Relaxed surfaces of W2B (Cmcm)

Miller indices refer to the conventional cell with roughly a = 3.2 Å, b = 14.9 Å, c = 3.1 Å. A slab's termination, or an adsorbate's site, needn't be the most stable one. Unless it was free, the lattice is the bulk crystal's, which may come from another functional.

A (111) slab (8 B and 16 W atoms), relaxed in r2SCAN:
24
Lattice="4.468 0 0 -1.1284 7.4406 0 0 0 22.3165" pbc="T T F"
B 3.934 0.146 7.416
W 1.722 0.784 7.707
B 1.758 6.222 7.714
W 3.948 2.449 7.755
W 1.711 3.951 7.981
W -0.502 5.675 8.243
B 0.587 7.193 9.663
W 3.933 0.472 9.753
W 1.715 2.127 9.934
W -0.506 3.611 10.134
W 1.734 5.285 10.382
B -0.511 6.014 10.489
B 2.859 6.855 11.828
W 1.743 0.143 11.935
W 3.983 1.818 12.182
W 1.761 3.302 12.382
W -0.456 4.957 12.564
B 1.762 5.676 12.654
W 2.851 7.194 14.073
W 1.765 1.478 14.335
W 3.996 2.98 14.561
W 1.755 4.644 14.609
B 0.59 6.647 14.602
B -0.457 5.283 14.901

A (111) slab with H added as an adsorbate (16 B, 1 H and 32 W atoms), relaxed in r2SCAN with the first 24 atoms held:
49
Lattice="3.3396 7.4406 0 -8.936 0 0 0 0 22.3165" pbc="T T F"
B -5.002 0.146 6.166
B -0.534 0.146 6.166
W -7.214 0.784 6.457
W -2.746 0.784 6.457
W -4.988 2.449 6.505
W -0.52 2.449 6.505
B -2.71 6.222 6.464
B 1.758 6.222 6.464
W -2.757 3.951 6.731
W 1.711 3.951 6.731
W -4.97 5.675 6.993
W -0.502 5.675 6.993
B -3.881 7.193 8.413
B 0.587 7.193 8.413
W -5.003 0.472 8.503
W -0.535 0.472 8.503
W -7.221 2.127 8.684
W -2.753 2.127 8.684
W -4.974 3.611 8.884
W -0.506 3.611 8.884
W -2.734 5.285 9.132
W 1.734 5.285 9.132
B -4.979 6.014 9.239
B -0.511 6.014 9.239
B -1.612 6.856 10.579
B 2.856 6.858 10.582
W -7.198 0.138 10.687
W -2.723 0.14 10.681
W -4.959 1.818 10.928
W -0.489 1.819 10.936
W -7.177 3.298 11.132
W -2.707 3.302 11.13
W -4.928 4.956 11.312
W -0.455 4.954 11.311
B -2.709 5.675 11.401
B 1.76 5.674 11.411
W -1.613 7.2 12.821
W 2.839 7.186 12.824
W -7.155 1.495 13.103
W -2.697 1.476 13.081
W -4.909 2.979 13.3
W -0.482 2.982 13.321
B -3.873 6.656 13.327
W -2.709 4.649 13.356
W 1.762 4.647 13.377
B 0.589 6.647 13.366
B -4.924 5.285 13.643
B -0.464 5.289 13.642
H 1.108 2.859 14.38

A (111) slab (16 B and 32 W atoms), relaxed in HSE06+D4 with the first 24 atoms held:
48
Lattice="3.3396 7.4406 0 -8.936 0 0 0 0 22.3165" pbc="T T F"
B -5.002 0.146 6.166
B -0.534 0.146 6.166
W -7.214 0.784 6.457
W -2.746 0.784 6.457
W -4.988 2.449 6.505
W -0.52 2.449 6.505
B -2.71 6.222 6.464
B 1.758 6.222 6.464
W -2.757 3.951 6.731
W 1.711 3.951 6.731
W -4.97 5.675 6.993
W -0.502 5.675 6.993
B -3.881 7.193 8.413
B 0.587 7.193 8.413
W -5.003 0.472 8.503
W -0.535 0.472 8.503
W -7.221 2.127 8.684
W -2.753 2.127 8.684
W -4.974 3.611 8.884
W -0.506 3.611 8.884
W -2.734 5.285 9.132
W 1.734 5.285 9.132
B -4.979 6.014 9.239
B -0.511 6.014 9.239
B -1.609 6.853 10.553
B 2.859 6.853 10.553
W -7.193 0.146 10.663
W -2.725 0.146 10.663
W -4.957 1.812 10.897
W -0.489 1.812 10.897
W -7.178 3.303 11.108
W -2.71 3.303 11.108
W -4.928 4.958 11.275
W -0.46 4.958 11.275
B -2.713 5.674 11.375
B 1.755 5.674 11.375
W -1.621 7.188 12.773
W 2.847 7.188 12.773
W -7.169 1.47 13.032
W -2.701 1.47 13.032
W -4.942 2.98 13.248
W -0.474 2.98 13.248
W -2.715 4.642 13.312
W 1.753 4.642 13.312
B -3.88 6.635 13.265
B 0.588 6.635 13.265
B -4.927 5.273 13.594
B -0.459 5.273 13.594

A (111) slab with H added as an adsorbate (16 B, 1 H and 32 W atoms), relaxed in HSE06+D4 with the first 24 atoms held:
49
Lattice="3.3396 7.4406 0 -8.936 0 0 0 0 22.3165" pbc="T T F"
B -5.002 0.146 6.166
B -0.534 0.146 6.166
W -7.214 0.784 6.457
W -2.746 0.784 6.457
W -4.988 2.449 6.505
W -0.52 2.449 6.505
B -2.71 6.222 6.464
B 1.758 6.222 6.464
W -2.757 3.951 6.731
W 1.711 3.951 6.731
W -4.97 5.675 6.993
W -0.502 5.675 6.993
B -3.881 7.193 8.413
B 0.587 7.193 8.413
W -5.003 0.472 8.503
W -0.535 0.472 8.503
W -7.221 2.127 8.684
W -2.753 2.127 8.684
W -4.974 3.611 8.884
W -0.506 3.611 8.884
W -2.734 5.285 9.132
W 1.734 5.285 9.132
B -4.979 6.014 9.239
B -0.511 6.014 9.239
B -1.612 6.854 10.553
B 2.856 6.855 10.554
W -7.198 0.137 10.664
W -2.725 0.138 10.66
W -4.96 1.815 10.89
W -0.489 1.814 10.897
W -7.179 3.304 11.107
W -2.707 3.304 11.103
W -4.927 4.957 11.272
W -0.458 4.955 11.272
B -2.713 5.675 11.375
B 1.754 5.675 11.384
W -1.615 7.202 12.771
W 2.837 7.178 12.771
W -7.146 1.489 13.04
W -2.689 1.476 13.023
W -4.909 2.979 13.234
B -3.872 6.645 13.249
W -0.477 2.985 13.258
W -2.709 4.648 13.307
W 1.76 4.649 13.328
B 0.589 6.646 13.277
B -4.922 5.275 13.587
B -0.466 5.293 13.581
H 1.101 2.852 14.3

A (111) slab with H added as an adsorbate (16 B, 1 H and 32 W atoms), relaxed in HSE06+D4 with the first 24 atoms held:
49
Lattice="3.3396 7.4406 0 -8.936 0 0 0 0 22.3165" pbc="T T F"
B -5.002 0.146 6.166
B -0.534 0.146 6.166
W -7.214 0.784 6.457
W -2.746 0.784 6.457
W -4.988 2.449 6.505
W -0.52 2.449 6.505
B -2.71 6.222 6.464
B 1.758 6.222 6.464
W -2.757 3.951 6.731
W 1.711 3.951 6.731
W -4.97 5.675 6.993
W -0.502 5.675 6.993
B -3.881 7.193 8.413
B 0.587 7.193 8.413
W -5.003 0.472 8.503
W -0.535 0.472 8.503
W -7.221 2.127 8.684
W -2.753 2.127 8.684
W -4.974 3.611 8.884
W -0.506 3.611 8.884
W -2.734 5.285 9.132
W 1.734 5.285 9.132
B -4.979 6.014 9.239
B -0.511 6.014 9.239
B -1.609 6.853 10.555
B 2.858 6.851 10.554
W -7.196 0.142 10.657
W -2.733 0.136 10.66
W -4.955 1.814 10.904
W -0.493 1.811 10.89
W -7.171 3.31 11.101
W -2.712 3.302 11.111
W -4.926 4.953 11.27
W -0.456 4.953 11.269
B -2.716 5.669 11.372
B 1.755 5.676 11.376
W -1.649 7.156 12.768
W 2.846 7.199 12.776
W -7.158 1.476 13.016
W -2.682 1.51 13.055
W -0.456 2.983 13.232
B 0.588 6.646 13.244
W -4.943 2.962 13.283
W 1.76 4.647 13.306
W -2.703 4.673 13.32
B -3.891 6.659 13.294
B -4.921 5.281 13.58
B -0.448 5.271 13.586
H -3.73 2.186 14.453
